Relaxed surfaces of SnNi3N (Pm-3m)

Miller indices refer to the conventional cell with roughly a = 3.9 Å. A slab's termination, or an adsorbate's site, needn't be the most stable one. Unless it was free, the lattice is the bulk crystal's, which may come from another functional.

A (100) slab (4 N, 12 Ni and 4 Sn atoms), relaxed in r2SCAN with the first 10 atoms held:
20
Lattice="3.8666 0 0 0 3.8666 0 0 0 27.813" pbc="T T F"
Sn 0 0 11.007
Ni 1.933 1.933 11.007
Ni 1.933 0 12.94
Ni 0 1.933 12.94
N 1.933 1.933 12.94
Sn 0 0 14.873
Ni 1.933 1.933 14.873
Ni 1.933 0 16.806
Ni 0 1.933 16.806
N 1.933 1.933 16.806
Sn 0 0 6.844
Ni 1.933 1.933 7.31
Ni 1.933 0 9.109
Ni 0 1.933 9.109
N 1.933 1.933 9.103
Ni 1.933 1.933 18.73
Sn 0 0 18.781
Ni 1.933 0 20.521
Ni 0 1.933 20.521
N 1.933 1.933 20.66

A (210) slab (12 N, 36 Ni and 12 Sn atoms), relaxed in r2SCAN:
60
Lattice="7.7332 0 0 0 8.6459 0 0 0 24.6551" pbc="T T F"
Sn 0.025 8.441 7.118
Ni 1.935 4.144 7.568
Sn 7.493 5.167 7.669
Sn 3.969 5.436 7.865
N 2.018 2.464 8.124
Ni 7.67 2.575 8.121
N 5.798 2.548 8.154
Ni 3.949 2.723 8.209
Ni 1.766 6.67 8.28
Ni 5.902 6.867 8.273
Ni 1.837 0.805 8.906
Ni 5.94 0.87 8.887
N 1.934 7.731 9.738
Ni 3.854 7.674 9.713
Ni 5.796 3.458 9.766
N 5.77 7.807 9.801
Ni 7.722 7.823 9.847
Ni 1.986 3.236 9.872
Sn 3.903 1.677 10.585
Sn 7.729 1.752 10.619
Ni 5.791 6.122 10.741
Ni 1.93 6.102 10.764
N 1.941 4.33 11.39
N 5.807 4.364 11.418
Ni 1.955 0.013 11.468
Ni 5.794 0.058 11.493
Ni 0.002 4.313 11.536
Ni 3.879 4.267 11.53
Ni 1.937 2.583 12.343
Ni 5.804 2.604 12.312
Sn 3.865 6.915 12.312
Sn 7.731 6.919 12.343
Ni 0.012 0.92 13.125
Ni 3.868 0.875 13.119
N 1.941 0.823 13.238
Ni 1.928 5.13 13.162
Ni 5.821 5.175 13.188
N 5.807 0.858 13.265
Ni 1.925 7.711 13.914
Ni 5.797 7.731 13.892
Sn 3.862 3.436 14.036
Sn 0.037 3.51 14.07
Ni 5.852 1.951 14.783
Ni 3.855 6.01 14.808
Ni 1.93 1.73 14.889
N 1.903 6.027 14.854
N 5.8 6.103 14.917
Ni 7.72 6.159 14.942
Ni 5.704 4.383 15.749
Ni 2.074 4.318 15.769
Ni 0.083 2.465 16.447
Ni 2.035 6.967 16.382
Ni 5.632 7.163 16.375
N 1.931 2.639 16.501
Ni 3.803 2.613 16.535
N 5.885 2.724 16.531
Sn 0.102 8.398 16.79
Sn 3.626 0.02 16.986
Ni 5.801 1.043 17.087
Sn 3.892 5.393 17.537

A (310) slab (18 N, 54 Ni and 18 Sn atoms), relaxed in r2SCAN:
90
Lattice="7.7332 0 0 0 12.2272 0 0 0 25.2845" pbc="T T F"
Sn 0.169 4.772 7.541
Sn 3.698 4.772 7.541
Ni 5.8 6.086 7.604
Ni 1.933 0.445 7.707
N 1.933 10.893 7.901
N 5.8 10.906 7.916
Ni 3.93 11.074 7.982
Ni 7.67 11.074 7.982
Sn 4.102 1.509 8.093
Sn 7.498 1.509 8.093
Ni 5.8 3.311 8.446
Ni 1.933 3.041 8.458
Ni 5.8 9.182 8.532
Ni 1.933 9.158 8.573
N 5.8 7.299 8.945
Ni 0.028 7.202 8.996
Ni 3.838 7.202 8.996
N 1.933 7.322 8.966
Ni 1.933 5.495 9.614
Ni 5.8 11.754 9.567
Ni 1.933 11.336 9.771
Ni 5.8 5.548 9.938
Ni 0.005 3.537 10.117
Ni 3.862 3.537 10.117
N 1.933 3.626 10.213
Sn 3.905 9.744 10.207
Sn 7.695 9.744 10.207
N 5.8 3.679 10.26
Ni 1.933 7.914 10.818
Ni 5.8 7.967 10.836
Ni 5.8 1.876 10.871
Ni 1.933 1.878 10.952
N 1.933 0.031 11.367
N 5.8 0.051 11.377
Sn 0.039 6.088 11.416
Sn 3.827 6.088 11.416
Ni 3.883 12.189 11.493
Ni 7.717 12.189 11.493
Ni 1.933 4.299 12.033
Ni 5.8 10.396 12.047
Ni 5.8 4.261 12.088
Ni 1.933 10.402 12.086
Sn 0 2.445 12.642
Sn 3.867 2.445 12.642
Ni 0 8.559 12.642
N 1.933 8.564 12.633
Ni 3.867 8.559 12.642
N 5.8 8.554 12.651
Ni 1.933 0.63 13.196
Ni 1.933 6.722 13.237
Ni 5.8 6.716 13.198
Ni 5.8 0.592 13.252
Ni 0.016 4.929 13.792
Ni 3.85 4.929 13.792
N 1.933 4.839 13.907
N 5.8 4.859 13.917
Sn 3.906 11.03 13.869
Sn 7.694 11.03 13.869
Ni 5.8 3.012 14.332
Ni 1.933 3.015 14.414
Ni 1.933 9.151 14.449
Ni 5.8 9.204 14.467
N 1.933 1.212 15.025
N 5.8 1.265 15.072
Sn 0.038 7.375 15.077
Sn 3.828 7.375 15.077
Ni 3.872 1.354 15.167
Ni 7.728 1.354 15.167
Ni 1.933 11.57 15.346
Ni 5.8 5.782 15.514
Ni 1.933 5.364 15.717
Ni 5.8 11.624 15.67
N 1.933 9.819 16.34
N 5.8 9.796 16.319
Ni 3.895 9.916 16.288
Ni 7.705 9.916 16.288
Ni 5.8 7.96 16.711
Ni 1.933 1.58 16.839
Ni 5.8 1.85 16.826
Ni 1.933 7.936 16.752
Sn 0.235 3.382 17.192
Sn 3.632 3.382 17.192
Ni 0.063 6.044 17.302
Ni 3.804 6.044 17.302
N 1.933 6.213 17.368
N 5.8 6.225 17.383
Ni 5.8 4.445 17.577
Sn 4.035 0.118 17.743
Sn 7.564 0.118 17.743
Ni 1.933 11.032 17.68

A (111) slab (12 N, 36 Ni and 12 Sn atoms), relaxed in r2SCAN:
60
Lattice="5.4682 0 0 0 9.4711 0 0 0 27.6742" pbc="T T F"
N 0 0.058 7.444
Sn 2.734 7.686 7.868
Sn 0 3.321 7.957
Ni 1.428 0.53 8.392
Ni 4.04 0.53 8.392
Ni 0 7.987 8.404
Ni 2.734 3.2 8.489
Ni 1.403 5.542 8.512
Ni 4.065 5.542 8.512
N 2.734 1.55 9.323
N 0 6.339 9.399
Ni 1.314 2.305 10.446
Ni 4.154 2.305 10.446
Ni 0 4.748 10.544
Sn 2.734 4.725 10.49
Sn 0 0.009 10.551
Ni 2.734 0.018 10.597
Ni 1.334 7.165 10.58
Ni 4.134 7.165 10.58
N 0 3.145 11.559
N 2.734 7.891 11.629
Ni 0 1.61 12.74
Sn 2.734 1.592 12.701
Ni 1.393 3.918 12.677
Ni 4.075 3.918 12.677
Sn 0 6.31 12.716
Ni 2.734 6.308 12.746
Ni 1.4 8.708 12.781
Ni 4.068 8.708 12.781
N 0 0.024 13.849
N 2.734 4.712 13.825
Ni 2.734 3.126 14.934
Ni 1.334 5.498 14.894
Ni 4.134 5.498 14.894
Ni 0 7.898 14.928
Ni 1.341 0.817 14.997
Ni 4.127 0.817 14.997
Sn 0 3.143 14.974
Sn 2.734 7.896 14.958
N 0 6.316 16.046
N 2.734 1.59 16.115
Ni 0 4.717 17.078
Sn 2.734 4.727 17.123
Ni 1.4 7.042 17.095
Ni 4.068 7.042 17.095
Ni 2.734 9.459 17.13
Sn 0 0.011 17.184
Ni 1.42 2.43 17.229
Ni 4.048 2.43 17.229
N 2.734 7.868 18.275
N 0 3.186 18.351
Ni 0 1.536 19.186
Ni 1.331 8.665 19.162
Ni 4.137 8.665 19.162
Ni 1.306 4.205 19.282
Ni 4.162 4.205 19.282
Ni 2.734 6.22 19.271
Sn 2.734 1.415 19.717
Sn 0 6.521 19.806
N 2.734 4.678 20.23

A (110) slab (6 N, 18 Ni and 6 Sn atoms), relaxed in r2SCAN with the first 10 atoms held:
30
Lattice="3.8666 0 0 0 5.4682 0 0 0 29.3175" pbc="T T F"
Ni 0 0 12.608
N 1.933 0 12.608
Sn 0 2.734 12.608
Ni 1.933 1.367 13.975
Ni 1.933 4.101 13.975
Sn 0 0 15.342
Ni 0 2.734 15.342
N 1.933 2.734 15.342
Ni 1.933 1.367 16.709
Ni 1.933 4.101 16.709
Sn 0 2.734 6.939
N 1.933 0 7.255
Ni 0 0 7.351
Ni 1.933 1.404 8.478
Ni 1.933 4.064 8.478
Sn 0 0 9.873
N 1.933 2.734 9.873
Ni 0 2.734 9.954
Ni 1.933 1.345 11.226
Ni 1.933 4.123 11.226
Ni 0 0 17.963
N 1.933 0 18.122
Sn 0 2.734 18.106
Ni 1.933 1.453 19.282
Ni 1.933 4.015 19.282
N 1.933 2.734 20.718
Ni 0 2.734 20.851
Ni 1.933 1.311 21.804
Ni 1.933 4.157 21.804
Sn 0 0 22.314

A (221) slab (8 N, 24 Ni and 8 Sn atoms), relaxed in r2SCAN with the first 17 atoms held:
40
Lattice="5.4682 0 0 2.7341 8.2023 0 0 0 24.5909" pbc="T T F"
Ni 2.734 1.823 10.362
Sn 5.468 1.823 10.362
N 2.734 3.645 11.007
Ni 4.101 7.747 11.007
Ni 6.835 7.747 11.007
Ni 2.734 5.468 11.651
Sn 5.468 5.468 11.651
Ni 1.367 3.19 12.295
Ni 4.101 3.19 12.295
N 2.734 7.291 12.295
Sn 2.734 0.911 12.94
Ni 5.468 0.911 12.94
N 5.468 2.734 13.584
Ni 4.101 6.835 13.584
Ni 6.835 6.835 13.584
Sn 2.734 4.557 14.229
Ni 5.468 4.557 14.229
Sn 2.734 2.605 7.549
N 5.468 1.301 7.62
Ni 5.468 3.013 7.967
Ni 1.268 0.421 8.58
Ni 4.201 0.421 8.58
N 5.468 4.684 8.566
Sn 2.734 6.235 8.696
Ni 5.468 6.379 9.182
Ni 1.404 4.094 9.725
Ni 4.065 4.094 9.725
N 5.468 8.189 9.69
Ni 1.457 2.307 14.666
Ni 4.011 2.307 14.666
N 5.468 6.421 14.896
Ni 5.468 8.126 15.638
Ni 4.112 5.785 16.005
Ni 6.824 5.785 16.005
N 2.734 1.808 16.066
Ni 2.734 3.639 16.579
Sn 2.734 7.664 16.916
Ni 1.248 1.584 17.042
Ni 4.22 1.584 17.042
Sn 5.468 3.803 17.137

A (100) slab (16 N, 48 Ni and 16 Sn atoms), relaxed in r2SCAN:
80
Lattice="3.8666 0 0 0 15.4663 0 0 0 29.7463" pbc="T T F"
Sn 0 11.84 6.868
Sn 0 15.351 7.029
Ni 1.933 10.403 7.423
Ni 1.933 13.505 7.425
Ni 0 1.821 8.942
N 1.933 1.998 9.028
N 1.933 5.759 9.038
N 1.933 9.559 9.016
Ni 0 9.667 9.036
Ni 1.933 0.086 9.142
Ni 0 13.508 9.149
Ni 1.933 3.874 9.201
Ni 0 5.755 9.186
Ni 1.933 7.648 9.182
N 1.933 13.589 9.226
Ni 1.933 11.704 9.464
Sn 0 3.839 10.935
Sn 0 7.697 10.907
Sn 0 0.05 10.966
Ni 1.933 1.983 10.974
Ni 1.933 5.752 10.992
Ni 1.933 9.648 10.969
Sn 0 11.52 11.059
Ni 1.933 13.733 11.106
Ni 0 1.861 12.819
Ni 1.933 7.687 12.75
N 1.933 1.898 12.934
Ni 1.933 3.828 12.921
N 1.933 5.763 12.92
N 1.933 9.602 12.937
Ni 1.933 11.532 12.935
Ni 0 13.349 12.934
Ni 0 5.708 12.997
Ni 0 9.502 13.014
N 1.933 13.492 12.997
Ni 1.933 15.448 13.078
Ni 1.933 5.843 14.836
Ni 1.933 1.985 14.866
Sn 0 3.82 14.857
Sn 0 7.69 14.861
Ni 1.933 9.718 14.88
Sn 0 11.553 14.89
Ni 1.933 13.576 14.91
Sn 0 15.424 14.885
Ni 0 1.769 16.732
N 1.933 5.759 16.749
Ni 1.933 7.715 16.669
Ni 0 13.441 16.75
N 1.933 1.869 16.81
Ni 1.933 3.799 16.811
Ni 0 5.616 16.813
N 1.933 9.631 16.812
Ni 1.933 11.561 16.825
N 1.933 13.497 16.827
Ni 0 9.594 16.927
Ni 1.933 15.42 16.996
Ni 1.933 6 18.64
Sn 0 3.787 18.687
Ni 1.933 1.915 18.778
Sn 0 7.783 18.78
Ni 1.933 9.716 18.772
Sn 0 11.572 18.812
Ni 1.933 13.485 18.754
Sn 0 15.43 18.839
Ni 1.933 3.971 20.282
N 1.933 5.856 20.52
Ni 1.933 11.607 20.545
Ni 0 5.775 20.597
Ni 1.933 7.82 20.604
Ni 0 13.488 20.561
Ni 1.933 15.381 20.565
N 1.933 1.826 20.73
Ni 0 1.933 20.71
N 1.933 9.731 20.718
N 1.933 13.492 20.709
Ni 0 9.554 20.805
Ni 1.933 2.67 22.323
Ni 1.933 5.772 22.322
Sn 0 7.618 22.718
Sn 0 4.107 22.878
